Relaxed point defects in Sr6Nb2O11 (P1)

Each is one defect in a periodic cell, named by the atoms that it adds and removes. Nearby atoms may have rearranged, and its site needn't be the most stable one. Unless it was free, the lattice is the bulk crystal's, which may come from another functional.

Mo in place of one Nb atom (MoNb11O66Sr36, charge -3, atomic moments summing to 3.5 μB), loosely relaxed in r2SCAN:
114
Lattice="-0.0371 -10.2997 0.1003 -8.9412 5.1522 0.0105 3.2375 -2.0101 -19.0383" pbc="T T T"
O 2.2 -8.089 -17.765
O -3.964 -3.753 -17.756
O 2.007 -3.755 -17.801
O -0.771 -2.94 -17.791
O -0.994 -8.89 -17.726
O -3.772 -8.082 -17.724
O 0.002 -5.766 -17.56
O -2.964 -0.612 -17.593
O -5.972 -5.766 -17.519
Sr 0.429 -0.663 -17.36
Sr -2.574 -5.813 -17.278
Sr -5.544 -0.662 -17.318
Nb -2.54 1.074 -16.582
Nb -5.547 -4.08 -16.509
Nb 0.426 -4.082 -16.547
Sr -2.563 -2.327 -15.758
Sr -5.529 2.824 -15.779
Sr 0.401 -7.48 -15.728
O 0.874 -2.429 -15.468
O -2.14 -7.576 -15.386
O -5.101 -2.427 -15.431
O -1.31 -0.032 -15.354
O -4.154 0.731 -15.392
O 1.783 -9.569 -15.328
O -4.315 -5.18 -15.276
O 1.656 -5.185 -15.319
O -1.184 -4.414 -15.345
Sr 0.558 -0.651 -13.872
Sr -2.443 -5.787 -13.776
Sr -5.41 -0.647 -13.84
O -3.067 -1.625 -13.357
Sr -2.56 1.047 -13.377
O -6.072 -6.765 -13.278
O -0.097 -6.756 -13.321
Sr -5.56 -4.106 -13.299
Sr 0.411 -4.105 -13.328
O -4.807 1.134 -12.277
O 1.136 -9.164 -12.22
O -1.836 -4.016 -12.196
O -3.085 -7.235 -11.765
Nb 0.878 -7.224 -11.768
O -6.056 -2.074 -11.808
Nb -2.099 -2.078 -11.793
O -0.078 -2.081 -11.829
Nb -5.085 -7.216 -11.721
O -1.801 -0.14 -11.378
O -4.836 -5.29 -11.281
O 1.152 -5.298 -11.302
O -3.127 -2.444 -10.259
O -6.016 2.632 -10.266
Sr 0.379 -10.358 -10.186
O -0.102 -7.686 -10.225
Sr -5.544 -0.068 -10.245
Sr -2.604 -5.216 -10.08
Sr -2.496 -8.71 -9.668
Sr -5.479 -3.535 -9.683
Sr 0.537 -3.516 -9.728
O -3.026 -6.95 -8.25
O -0.919 -4.773 -8.284
O -6.099 -1.678 -8.276
O -0.112 -1.676 -8.31
O -6.974 -4.9 -8.196
O -3.958 0.242 -8.249
O -3.897 -4.176 -8.12
O -6.747 1.032 -8.091
O -0.821 -9.29 -8.041
Sr 0.293 -6.994 -7.77
Sr -2.595 -2.026 -7.769
Sr -5.498 -7.008 -7.715
Nb 0.384 -10.465 -6.966
Mo -2.566 -5.322 -6.994
Nb -5.559 -0.168 -7.034
Sr 0.316 -3.709 -6.275
Sr -2.603 -8.678 -6.216
Sr -5.468 -3.721 -6.208
O -4.412 -1.389 -5.894
O -7.371 3.745 -5.931
O 0.888 -8.886 -5.799
O -1.301 -6.545 -5.82
O -2.188 -3.622 -5.751
O -7.085 -0.61 -5.809
O -1.108 -0.577 -5.84
O -5.101 1.413 -5.849
O -4.139 -5.872 -5.745
Sr -5.562 -6.95 -4.267
Sr 0.432 -6.964 -4.309
Sr -2.565 -1.751 -4.336
Sr -2.445 -5.327 -3.905
O -2.932 0.763 -3.854
Sr 0.514 -10.472 -3.751
O -5.922 -4.427 -3.753
O 0.127 -4.435 -3.793
Sr -5.446 -0.157 -3.811
O -1.412 -7.321 -2.678
O -4.4 -2.152 -2.723
O -7.362 3.006 -2.733
Nb 0.03 -3.34 -2.269
O -0.969 -1.593 -2.296
Nb -2.973 -8.47 -2.201
O -3.975 -6.747 -2.212
Nb -5.941 -3.331 -2.22
O -6.94 -1.596 -2.233
O -1.757 -4.073 -1.765
O -4.729 1.072 -1.769
O -7.732 -4.073 -1.694
O -2.068 -9.099 -0.652
Sr 0.021 -7.31 -0.687
O -5.026 -3.931 -0.674
Sr -2.943 -2.155 -0.725
O -8.001 1.21 -0.707
Sr -5.911 2.99 -0.749
Sr -2.974 -5.476 -0.196
Sr -5.946 -0.33 -0.203
Sr 0.025 -0.335 -0.247

Mo in place of one Nb atom (MoNb11O66Sr36, charge +1), loosely relaxed in HSE06:
114
Lattice="-0.0371 -10.2997 0.1003 -8.9412 5.1522 0.0105 3.2375 -2.0101 -19.0383" pbc="T T T"
O 2.227 -8.116 -17.77
O -4 -3.769 -17.773
O 1.975 -3.766 -17.809
O -0.742 -2.963 -17.797
O -1.031 -8.921 -17.739
O -3.747 -8.115 -17.728
O -2.971 -0.597 -17.579
O -5.973 -5.744 -17.507
O 0 -5.745 -17.547
Sr 0.432 -0.663 -17.377
Sr -2.575 -5.812 -17.308
Sr -5.543 -0.661 -17.341
Nb 0.428 -4.073 -16.554
Nb -2.542 1.074 -16.585
Nb -5.546 -4.073 -16.516
Sr -5.531 2.841 -15.764
Sr 0.405 -7.459 -15.701
Sr -2.563 -2.309 -15.732
O 0.869 -2.446 -15.476
O -2.137 -7.598 -15.408
O -1.16 -4.393 -15.365
O -5.103 -2.445 -15.439
O -1.336 0.001 -15.357
O -4.128 0.755 -15.392
O 1.808 -9.543 -15.335
O -4.339 -5.144 -15.288
O 1.636 -5.147 -15.33
Sr -5.409 -0.64 -13.867
Sr 0.567 -0.635 -13.91
Sr -2.437 -5.789 -13.843
O -6.065 -6.724 -13.252
O -0.091 -6.73 -13.292
Sr -5.578 -4.101 -13.269
Sr 0.399 -4.105 -13.314
O -3.062 -1.586 -13.312
Sr -2.569 1.038 -13.333
O -4.842 1.165 -12.281
O 1.091 -9.135 -12.21
O -1.864 -3.992 -12.247
O -6.096 -2.06 -11.766
Nb -2.113 -2.071 -11.773
O -0.126 -2.054 -11.821
Nb -5.118 -7.217 -11.714
O -3.124 -7.215 -11.742
Nb 0.853 -7.213 -11.749
O -4.858 -5.303 -11.203
O 1.096 -5.299 -11.241
O -1.891 -0.162 -11.243
Sr -2.589 -5.208 -10.272
Sr -5.572 -0.044 -10.278
O -6.059 2.623 -10.266
Sr 0.358 -10.343 -10.219
O -0.136 -7.662 -10.203
O -3.07 -2.572 -10.216
Sr -2.49 -8.653 -9.653
Sr -5.445 -3.514 -9.695
Sr 0.52 -3.502 -9.737
O -0.081 -1.682 -8.286
O -3.048 -6.761 -8.156
O -6.979 -4.843 -8.17
O -6.036 -1.689 -8.237
O -3.981 0.324 -8.24
O -1.088 -4.868 -8.148
O -6.806 0.99 -8.069
O -0.856 -9.295 -8.004
O -3.765 -4.209 -8.005
Sr -5.618 -7.061 -7.763
Sr 0.401 -7.064 -7.8
Sr -2.584 -1.863 -7.842
Nb 0.385 -10.457 -6.974
Mo -2.586 -5.302 -6.999
Nb -5.551 -0.155 -7.027
Sr -5.594 -3.626 -6.19
Sr 0.435 -3.629 -6.222
Sr -2.592 -8.833 -6.141
O -1.457 -6.448 -5.952
O -7.314 3.8 -5.975
O -2.17 -3.786 -5.904
O -4.361 -1.369 -5.94
O -1.081 -0.656 -5.857
O -5.093 1.445 -5.878
O 0.81 -8.852 -5.811
O -4.028 -5.755 -5.836
O -7.061 -0.612 -5.809
Sr -5.547 -6.921 -4.28
Sr 0.416 -6.907 -4.311
Sr -2.547 -1.783 -4.34
O -5.896 -4.44 -3.788
O -0.013 -4.42 -3.844
Sr -5.409 -0.168 -3.776
O -2.913 0.696 -3.841
Sr 0.522 -10.476 -3.725
Sr -2.466 -5.318 -3.723
O -7.351 2.922 -2.853
O -1.426 -7.352 -2.788
O -4.381 -2.204 -2.794
Nb 0.029 -3.344 -2.29
O -6.92 -1.624 -2.293
O -0.939 -1.621 -2.31
Nb -2.969 -8.499 -2.213
O -3.953 -6.773 -2.249
Nb -5.931 -3.346 -2.249
O -4.691 1.055 -1.764
O -7.696 -4.098 -1.713
O -1.736 -4.095 -1.737
Sr -2.95 -2.173 -0.753
O -7.984 1.235 -0.754
Sr -5.92 2.975 -0.792
O -2.036 -9.05 -0.685
Sr 0.021 -7.324 -0.734
O -5.015 -3.91 -0.715
Sr -5.954 -0.329 -0.177
Sr 0.023 -0.324 -0.214
Sr -2.987 -5.477 -0.139

Mo in place of one Nb atom (MoNb11O66Sr36, atomic moments summing to 0.9 μB), loosely relaxed in HSE06:
114
Lattice="-0.0371 -10.2997 0.1003 -8.9412 5.1522 0.0105 3.2375 -2.0101 -19.0383" pbc="T T T"
O 2.225 -8.119 -17.772
O -3.998 -3.771 -17.77
O 1.976 -3.769 -17.806
O -0.745 -2.966 -17.795
O -1.03 -8.914 -17.734
O -3.749 -8.117 -17.727
O -2.969 -0.598 -17.577
O -5.974 -5.751 -17.499
O 0 -5.749 -17.544
Sr 0.43 -0.662 -17.382
Sr -2.574 -5.813 -17.303
Sr -5.542 -0.664 -17.34
Nb 0.427 -4.076 -16.553
Nb -2.543 1.074 -16.585
Nb -5.547 -4.075 -16.517
Sr -5.53 2.839 -15.758
Sr 0.4 -7.461 -15.706
Sr -2.567 -2.311 -15.735
O 0.869 -2.445 -15.482
O -2.144 -7.596 -15.405
O -1.161 -4.393 -15.361
O -5.107 -2.442 -15.445
O -1.335 0 -15.358
O -4.131 0.749 -15.399
O 1.805 -9.544 -15.339
O -4.336 -5.141 -15.287
O 1.635 -5.147 -15.329
Sr -5.409 -0.643 -13.861
Sr 0.567 -0.64 -13.903
Sr -2.437 -5.787 -13.814
O -6.068 -6.728 -13.257
O -0.09 -6.729 -13.301
Sr -5.576 -4.109 -13.262
Sr 0.4 -4.104 -13.3
O -3.065 -1.605 -13.32
Sr -2.574 1.037 -13.33
O -4.842 1.16 -12.294
O 1.094 -9.139 -12.227
O -1.859 -4.001 -12.221
Nb 0.86 -7.215 -11.757
O -6.088 -2.071 -11.781
Nb -2.111 -2.077 -11.773
O -0.119 -2.061 -11.826
Nb -5.109 -7.215 -11.716
O -3.119 -7.222 -11.746
O 1.114 -5.301 -11.26
O -1.873 -0.158 -11.28
O -4.859 -5.302 -11.216
Sr -5.564 -0.05 -10.268
O -6.032 2.617 -10.268
Sr 0.359 -10.343 -10.207
O -0.12 -7.673 -10.218
Sr -2.596 -5.209 -10.178
O -3.086 -2.536 -10.226
Sr -5.446 -3.519 -9.672
Sr 0.52 -3.516 -9.716
Sr -2.492 -8.665 -9.638
O -0.086 -1.67 -8.297
O -3.045 -6.841 -8.166
O -6.977 -4.856 -8.176
O -1.012 -4.837 -8.181
O -6.055 -1.68 -8.248
O -3.974 0.287 -8.242
O -6.777 1.004 -8.077
O -0.839 -9.291 -8.018
O -3.793 -4.193 -8.018
Sr 0.369 -7.037 -7.801
Sr -2.58 -1.907 -7.812
Sr -5.57 -7.039 -7.742
Nb 0.386 -10.456 -6.973
Mo -2.58 -5.299 -6.998
Nb -5.553 -0.157 -7.029
Sr -2.6 -8.775 -6.178
Sr -5.555 -3.658 -6.189
Sr 0.392 -3.655 -6.248
O -7.343 3.785 -5.964
O -1.411 -6.469 -5.946
O -2.176 -3.717 -5.872
O -4.382 -1.375 -5.927
O -1.087 -0.618 -5.854
O -5.093 1.432 -5.871
O 0.834 -8.862 -5.809
O -4.089 -5.78 -5.819
O -7.064 -0.605 -5.81
Sr -2.555 -1.774 -4.357
Sr -5.553 -6.92 -4.296
Sr 0.412 -6.914 -4.333
Sr -2.464 -5.31 -3.812
O -5.915 -4.431 -3.769
O 0.024 -4.419 -3.83
Sr -5.418 -0.164 -3.791
O -2.925 0.721 -3.844
Sr 0.52 -10.473 -3.732
O -1.425 -7.345 -2.772
O -4.392 -2.189 -2.775
O -7.356 2.942 -2.82
Nb 0.026 -3.344 -2.287
O -6.931 -1.62 -2.279
O -0.949 -1.617 -2.305
Nb -2.969 -8.486 -2.214
O -3.959 -6.769 -2.247
Nb -5.937 -3.339 -2.24
O -1.743 -4.091 -1.75
O -4.694 1.056 -1.756
O -7.702 -4.093 -1.693
Sr -2.95 -2.17 -0.763
Sr -5.918 2.976 -0.799
O -2.039 -9.05 -0.68
Sr 0.016 -7.318 -0.743
O -5.016 -3.907 -0.704
O -7.992 1.226 -0.745
Sr -2.99 -5.475 -0.164
Sr -5.956 -0.327 -0.185
Sr 0.018 -0.324 -0.222

Mo in place of one Nb atom (MoNb11O66Sr36, charge -1, atomic moments summing to 1.8 μB), loosely relaxed in HSE06:
114
Lattice="-0.0371 -10.2997 0.1003 -8.9412 5.1522 0.0105 3.2375 -2.0101 -19.0383" pbc="T T T"
O 2.223 -8.12 -17.772
O -3.994 -3.765 -17.761
O 1.978 -3.768 -17.803
O -0.746 -2.968 -17.796
O -1.023 -8.904 -17.725
O -3.747 -8.114 -17.727
O -2.961 -0.594 -17.579
O -5.97 -5.751 -17.499
O 0.001 -5.749 -17.54
Sr 0.431 -0.663 -17.379
Sr -2.576 -5.812 -17.299
Sr -5.543 -0.664 -17.338
Nb 0.427 -4.075 -16.553
Nb -2.541 1.08 -16.584
Nb -5.548 -4.074 -16.515
Sr -5.53 2.84 -15.755
Sr 0.399 -7.463 -15.706
Sr -2.566 -2.311 -15.737
O 0.869 -2.44 -15.486
O -2.149 -7.59 -15.402
O -1.162 -4.392 -15.361
O -5.108 -2.438 -15.449
O -1.333 0.005 -15.361
O -4.133 0.747 -15.407
O 1.803 -9.546 -15.342
O -4.336 -5.138 -15.284
O 1.635 -5.143 -15.328
Sr -5.409 -0.641 -13.852
Sr 0.566 -0.642 -13.888
Sr -2.437 -5.78 -13.792
O -6.07 -6.737 -13.264
O -0.094 -6.731 -13.311
Sr -5.574 -4.104 -13.254
Sr 0.401 -4.097 -13.289
O -3.066 -1.604 -13.339
Sr -2.57 1.048 -13.328
O -4.834 1.158 -12.307
O 1.101 -9.139 -12.241
O -1.857 -3.994 -12.223
O -3.106 -7.224 -11.762
Nb 0.871 -7.211 -11.766
O -6.08 -2.069 -11.806
Nb -2.108 -2.069 -11.785
O -0.108 -2.059 -11.836
Nb -5.09 -7.209 -11.72
O 1.134 -5.299 -11.287
O -1.847 -0.145 -11.325
O -4.848 -5.296 -11.248
O -3.113 -2.48 -10.259
Sr -5.549 -0.055 -10.261
O -6.001 2.623 -10.275
Sr 0.363 -10.336 -10.193
O -0.11 -7.675 -10.24
Sr -2.586 -5.196 -10.12
Sr -5.466 -3.525 -9.664
Sr 0.535 -3.508 -9.708
Sr -2.497 -8.678 -9.634
O -0.94 -4.782 -8.251
O -6.078 -1.665 -8.278
O -0.1 -1.648 -8.315
O -3.052 -6.876 -8.198
O -6.979 -4.88 -8.18
O -3.963 0.26 -8.241
O -3.843 -4.196 -8.072
O -6.746 1.017 -8.087
O -0.828 -9.271 -8.021
Sr 0.336 -6.998 -7.802
Sr -2.578 -1.97 -7.804
Sr -5.547 -7.03 -7.721
Nb 0.379 -10.449 -6.972
Mo -2.576 -5.312 -6.996
Nb -5.552 -0.17 -7.036
Sr 0.37 -3.674 -6.274
Sr -2.613 -8.731 -6.188
Sr -5.519 -3.704 -6.188
O -1.362 -6.489 -5.895
O -4.402 -1.398 -5.919
O -1.101 -0.593 -5.854
O -5.096 1.401 -5.855
O -7.372 3.772 -5.945
O 0.855 -8.883 -5.796
O -4.14 -5.84 -5.767
O -2.168 -3.696 -5.83
O -7.073 -0.603 -5.819
Sr -2.561 -1.774 -4.375
Sr -5.569 -6.947 -4.293
Sr 0.42 -6.933 -4.346
Sr -2.476 -5.33 -3.869
O 0.067 -4.42 -3.805
Sr -5.427 -0.172 -3.812
O -2.929 0.732 -3.833
Sr 0.512 -10.471 -3.741
O -5.93 -4.435 -3.741
O -4.4 -2.185 -2.756
O -7.373 2.973 -2.764
O -1.425 -7.346 -2.734
Nb 0.02 -3.344 -2.276
O -6.934 -1.613 -2.257
O -0.967 -1.615 -2.302
Nb -2.974 -8.483 -2.208
O -3.966 -6.77 -2.218
Nb -5.946 -3.335 -2.23
O -4.706 1.052 -1.752
O -7.713 -4.086 -1.674
O -1.749 -4.092 -1.749
Sr -2.948 -2.164 -0.775
Sr -5.917 2.976 -0.798
O -2.053 -9.072 -0.668
Sr 0.017 -7.313 -0.746
O -5.022 -3.912 -0.69
O -8.001 1.212 -0.729
Sr -2.991 -5.469 -0.178
Sr -5.959 -0.328 -0.193
Sr 0.015 -0.328 -0.234

Mo in place of one Nb atom (MoNb11O66Sr36, charge -2, atomic moments summing to 2.7 μB), relaxed in HSE06:
114
Lattice="-0.0371 -10.2997 0.1003 -8.9412 5.1522 0.0105 3.2375 -2.0101 -19.0383" pbc="T T T"
O 2.227 -8.111 -17.769
O -3.985 -3.754 -17.752
O 1.985 -3.759 -17.798
O -0.742 -2.962 -17.794
O -1.015 -8.887 -17.717
O -3.742 -8.105 -17.725
O -2.949 -0.586 -17.581
O -5.963 -5.745 -17.501
O 0.01 -5.746 -17.542
Sr 0.434 -0.656 -17.382
Sr -2.57 -5.805 -17.298
Sr -5.537 -0.656 -17.339
Nb 0.429 -4.071 -16.553
Nb -2.537 1.086 -16.586
Nb -5.546 -4.069 -16.515
Sr -5.53 2.84 -15.761
Sr 0.399 -7.464 -15.71
Sr -2.565 -2.311 -15.741
O -5.11 -2.43 -15.453
O 0.867 -2.432 -15.49
O -2.152 -7.584 -15.402
O -1.16 -4.392 -15.362
O -1.332 0.01 -15.362
O -4.13 0.748 -15.413
O 1.806 -9.546 -15.344
O -4.335 -5.137 -15.286
O 1.636 -5.142 -15.328
Sr 0.563 -0.641 -13.874
Sr -2.439 -5.778 -13.776
Sr -5.407 -0.638 -13.844
O -3.071 -1.615 -13.355
O -6.075 -6.753 -13.278
O -0.1 -6.742 -13.318
Sr -5.569 -4.098 -13.252
Sr 0.402 -4.099 -13.28
Sr -2.57 1.054 -13.33
O -4.827 1.147 -12.303
O 1.116 -9.147 -12.243
O -1.858 -3.998 -12.22
O -3.11 -7.23 -11.782
Nb 0.872 -7.217 -11.773
O -6.078 -2.067 -11.826
Nb -2.109 -2.072 -11.797
O -0.1 -2.075 -11.843
Nb -5.093 -7.211 -11.728
O -1.812 -0.145 -11.377
O -4.856 -5.298 -11.273
O 1.139 -5.306 -11.301
O -3.127 -2.433 -10.28
Sr -5.552 -0.062 -10.25
O -6.009 2.63 -10.29
Sr 0.368 -10.35 -10.182
O -0.094 -7.688 -10.245
Sr -2.617 -5.207 -10.07
Sr -5.495 -3.527 -9.659
Sr 0.536 -3.511 -9.703
Sr -2.5 -8.716 -9.642
O -3.057 -6.943 -8.267
O -0.918 -4.78 -8.291
O -6.116 -1.652 -8.29
O -0.123 -1.658 -8.313
O -6.987 -4.91 -8.19
O -3.972 0.227 -8.248
O -3.901 -4.155 -8.119
O -6.732 1.037 -8.092
O -0.813 -9.282 -8.036
Sr 0.292 -6.996 -7.782
Sr -2.6 -2.024 -7.773
Sr -5.507 -7.01 -7.726
Nb 0.376 -10.463 -6.967
Mo -2.575 -5.32 -6.998
Nb -5.566 -0.17 -7.041
Sr 0.313 -3.707 -6.271
Sr -2.613 -8.677 -6.216
Sr -5.476 -3.722 -6.202
O -4.433 -1.394 -5.903
O -5.098 1.396 -5.855
O -7.398 3.744 -5.933
O 0.897 -8.908 -5.802
O -1.308 -6.554 -5.825
O -7.087 -0.599 -5.825
O -1.107 -0.55 -5.844
O -4.156 -5.863 -5.745
O -2.169 -3.624 -5.743
Sr -2.571 -1.743 -4.369
Sr -5.578 -6.959 -4.295
Sr 0.435 -6.97 -4.341
Sr -2.447 -5.333 -3.921
Sr 0.513 -10.475 -3.752
O 0.141 -4.434 -3.772
Sr -5.448 -0.163 -3.822
O -2.942 0.768 -3.836
O -5.932 -4.424 -3.732
O -1.421 -7.341 -2.691
O -4.41 -2.166 -2.731
O -7.375 3 -2.728
Nb 0.03 -3.345 -2.269
O -0.969 -1.611 -2.298
Nb -2.975 -8.473 -2.2
O -3.971 -6.765 -2.206
Nb -5.942 -3.333 -2.22
O -6.932 -1.611 -2.229
O -4.719 1.063 -1.752
O -7.717 -4.077 -1.67
O -1.741 -4.083 -1.746
Sr -2.941 -2.154 -0.783
Sr -5.91 2.988 -0.8
O -2.067 -9.093 -0.658
Sr 0.023 -7.304 -0.744
O -5.021 -3.923 -0.681
O -7.999 1.213 -0.714
Sr 0.016 -0.325 -0.251
Sr -2.984 -5.466 -0.201
Sr -5.953 -0.322 -0.205

Lu in place of one Sr atom (LuNb12O66Sr35, charge -1), loosely relaxed in r2SCAN:
114
Lattice="-0.0371 -10.2997 0.1003 -8.9412 5.1522 0.0105 3.2375 -2.0101 -19.0383" pbc="T T T"
O 2.023 -3.762 -17.77
O -0.759 -2.991 -17.785
O -0.987 -8.858 -17.691
O -3.751 -8.107 -17.734
O 2.244 -8.125 -17.714
O -3.918 -3.757 -17.683
O 0.045 -5.796 -17.572
O -5.89 -5.781 -17.471
O -2.935 -0.613 -17.548
Sr -2.55 -5.847 -17.347
Sr -5.517 -0.671 -17.285
Sr 0.446 -0.67 -17.347
Nb 0.46 -4.117 -16.569
Nb -2.536 1.07 -16.568
Nb -5.516 -4.069 -16.47
Sr 0.405 -7.498 -15.687
Sr -2.53 -2.378 -15.703
Sr -5.509 2.839 -15.743
O 0.789 -2.469 -15.451
O -5.073 -2.434 -15.374
O -4.129 0.77 -15.366
O 1.851 -9.625 -15.287
O -2.19 -7.494 -15.343
O 1.67 -5.204 -15.3
O -1.189 -4.573 -15.35
O -1.262 0.061 -15.345
O -4.182 -5.193 -15.111
Lu -2.39 -5.779 -13.975
Sr 0.546 -0.663 -13.866
Sr -5.361 -0.604 -13.792
Sr 0.373 -4.113 -13.364
O -3.047 -1.507 -13.38
Sr -2.478 1.105 -13.352
O -6.184 -6.831 -13.252
O -0.27 -6.696 -13.301
Sr -5.526 -4.076 -13.249
O -2.07 -4.048 -12.55
O 1.038 -9.117 -12.266
O -3.121 -6.99 -12.151
O -4.661 1.153 -12.149
Nb -5.122 -7.209 -11.763
Nb 0.796 -7.194 -11.785
O -0.138 -2.164 -11.837
Nb -2.117 -2.079 -11.826
O -6.127 -2.047 -11.78
O 1.07 -5.266 -11.31
O -1.824 -0.168 -11.296
O -4.936 -5.323 -11.152
Sr -2.584 -5.206 -10.341
O -3.069 -2.611 -10.277
O -6.062 2.606 -10.289
Sr 0.387 -10.365 -10.204
O -0.205 -7.627 -10.241
Sr -5.619 -0.024 -10.224
Sr -2.531 -8.702 -9.681
Sr -5.465 -3.487 -9.687
Sr 0.517 -3.511 -9.725
O -3.102 -6.823 -8.3
O -1 -4.854 -8.258
O -0.088 -1.687 -8.304
O -3.961 0.286 -8.26
O -6.98 -4.832 -8.192
O -6.089 -1.683 -8.24
O -0.874 -9.296 -8.054
O -6.793 1.02 -8.068
O -3.838 -4.117 -8.047
Sr 0.358 -7.055 -7.792
Sr -5.598 -7.036 -7.775
Sr -2.582 -1.903 -7.827
Nb 0.379 -10.453 -6.975
Nb -2.588 -5.304 -7.049
Nb -5.552 -0.157 -7.013
Sr -2.592 -8.797 -6.165
Sr -5.567 -3.639 -6.2
Sr 0.412 -3.649 -6.234
O -7.336 3.779 -5.953
O -1.395 -6.527 -5.91
O -2.121 -3.708 -5.851
O -4.357 -1.381 -5.912
O -1.11 -0.621 -5.855
O -5.082 1.45 -5.854
O 0.82 -8.846 -5.805
O -4.101 -5.782 -5.804
O -7.067 -0.612 -5.78
Sr -5.547 -6.929 -4.276
Sr 0.421 -6.931 -4.297
Sr -2.537 -1.797 -4.339
Sr -2.443 -5.323 -3.8
O -5.926 -4.429 -3.792
O 0.06 -4.431 -3.817
Sr -5.408 -0.165 -3.787
O -2.888 0.714 -3.833
Sr 0.516 -10.471 -3.741
O -4.369 -2.186 -2.761
O -7.335 2.964 -2.783
O -1.391 -7.318 -2.698
Nb 0.046 -3.345 -2.265
O -0.944 -1.608 -2.289
Nb -2.949 -8.49 -2.19
O -3.953 -6.766 -2.238
Nb -5.922 -3.348 -2.238
O -6.915 -1.612 -2.238
O -1.742 -4.091 -1.752
O -7.701 -4.1 -1.686
O -4.686 1.051 -1.735
Sr -5.897 2.991 -0.762
Sr 0.052 -7.338 -0.673
O -4.982 -3.96 -0.71
Sr -2.94 -2.182 -0.742
O -7.98 1.223 -0.698
O -2.024 -9.046 -0.622
Sr -2.93 -5.51 -0.177
Sr -5.937 -0.335 -0.172
Sr -8.9 4.81 -0.212

Lu in place of one Sr atom (LuNb12O66Sr35, atomic moments summing to 0.8 μB), loosely relaxed in r2SCAN:
114
Lattice="-0.0371 -10.2997 0.1003 -8.9412 5.1522 0.0105 3.2375 -2.0101 -19.0383" pbc="T T T"
O 2.008 -3.767 -17.771
O -0.768 -2.992 -17.778
O -1 -8.86 -17.689
O -3.753 -8.109 -17.731
O 2.238 -8.119 -17.72
O -3.927 -3.76 -17.692
O 0.027 -5.797 -17.559
O -2.943 -0.613 -17.541
O -5.9 -5.788 -17.448
Sr -2.567 -5.844 -17.344
Sr -5.526 -0.668 -17.285
Sr 0.436 -0.669 -17.344
Nb 0.45 -4.119 -16.568
Nb -2.548 1.065 -16.571
Nb -5.534 -4.064 -16.481
Sr 0.385 -7.501 -15.689
Sr -2.542 -2.392 -15.71
Sr -5.515 2.843 -15.73
O 0.776 -2.475 -15.442
O -5.075 -2.439 -15.378
O -4.142 0.769 -15.37
O 1.827 -9.615 -15.288
O -2.204 -7.5 -15.328
O 1.657 -5.205 -15.297
O -1.199 -4.573 -15.341
O -1.278 0.064 -15.342
O -4.185 -5.191 -15.099
Lu -2.401 -5.775 -13.984
Sr 0.534 -0.656 -13.878
Sr -5.375 -0.611 -13.812
Sr 0.372 -4.113 -13.366
O -3.056 -1.506 -13.378
Sr -2.5 1.107 -13.361
O -0.278 -6.696 -13.294
Sr -5.553 -4.082 -13.266
O -6.193 -6.808 -13.245
O -2.053 -4.044 -12.537
O 1.033 -9.116 -12.262
O -4.691 1.163 -12.179
O -3.128 -6.996 -12.132
Nb -5.129 -7.203 -11.766
Nb 0.783 -7.197 -11.786
O -0.154 -2.161 -11.837
Nb -2.125 -2.078 -11.843
O -6.141 -2.042 -11.79
O 1.046 -5.274 -11.293
O -1.854 -0.18 -11.292
O -4.937 -5.32 -11.156
Sr -2.584 -5.201 -10.355
O -3.062 -2.624 -10.291
Sr -5.624 -0.021 -10.252
O -6.058 2.598 -10.293
Sr 0.371 -10.357 -10.217
O -0.197 -7.659 -10.237
Sr -2.534 -8.691 -9.679
Sr -5.469 -3.485 -9.692
Sr 0.513 -3.501 -9.721
O -3.101 -6.802 -8.311
O -1.003 -4.85 -8.26
O -6.083 -1.664 -8.252
O -0.09 -1.666 -8.313
O -3.971 0.291 -8.269
O -6.987 -4.83 -8.199
O -6.79 1.025 -8.066
O -0.878 -9.294 -8.047
O -3.834 -4.111 -8.048
Sr -5.594 -7.028 -7.783
Sr 0.359 -7.048 -7.803
Sr -2.582 -1.894 -7.841
Nb 0.379 -10.447 -6.974
Nb -2.588 -5.296 -7.049
Nb -5.552 -0.15 -7.018
Sr -2.591 -8.792 -6.155
Sr -5.565 -3.632 -6.197
Sr 0.411 -3.641 -6.228
O -7.337 3.792 -5.967
O -1.399 -6.516 -5.921
O -2.123 -3.708 -5.86
O -4.358 -1.366 -5.926
O -1.099 -0.613 -5.853
O -5.082 1.446 -5.862
O 0.822 -8.847 -5.816
O -4.097 -5.776 -5.81
O -7.059 -0.605 -5.788
Sr -5.545 -6.921 -4.278
Sr 0.424 -6.925 -4.302
Sr -2.536 -1.79 -4.339
Sr -2.445 -5.319 -3.783
O -5.936 -4.43 -3.792
O 0.05 -4.433 -3.817
Sr -5.411 -0.159 -3.768
O -2.899 0.71 -3.83
Sr 0.513 -10.466 -3.719
O -4.374 -2.192 -2.776
O -7.338 2.954 -2.803
O -1.394 -7.33 -2.717
Nb 0.044 -3.344 -2.264
O -0.944 -1.607 -2.288
Nb -2.951 -8.489 -2.187
O -3.953 -6.766 -2.241
Nb -5.925 -3.348 -2.238
O -6.919 -1.612 -2.243
O -7.696 -4.1 -1.672
O -1.738 -4.09 -1.741
O -4.68 1.052 -1.723
Sr -5.903 2.995 -0.769
Sr 0.049 -7.33 -0.677
O -4.978 -3.95 -0.714
Sr -2.947 -2.178 -0.742
O -7.975 1.233 -0.702
O -2.018 -9.036 -0.625
Sr -2.942 -5.506 -0.165
Sr -5.946 -0.335 -0.164
Sr 0.033 -0.338 -0.207
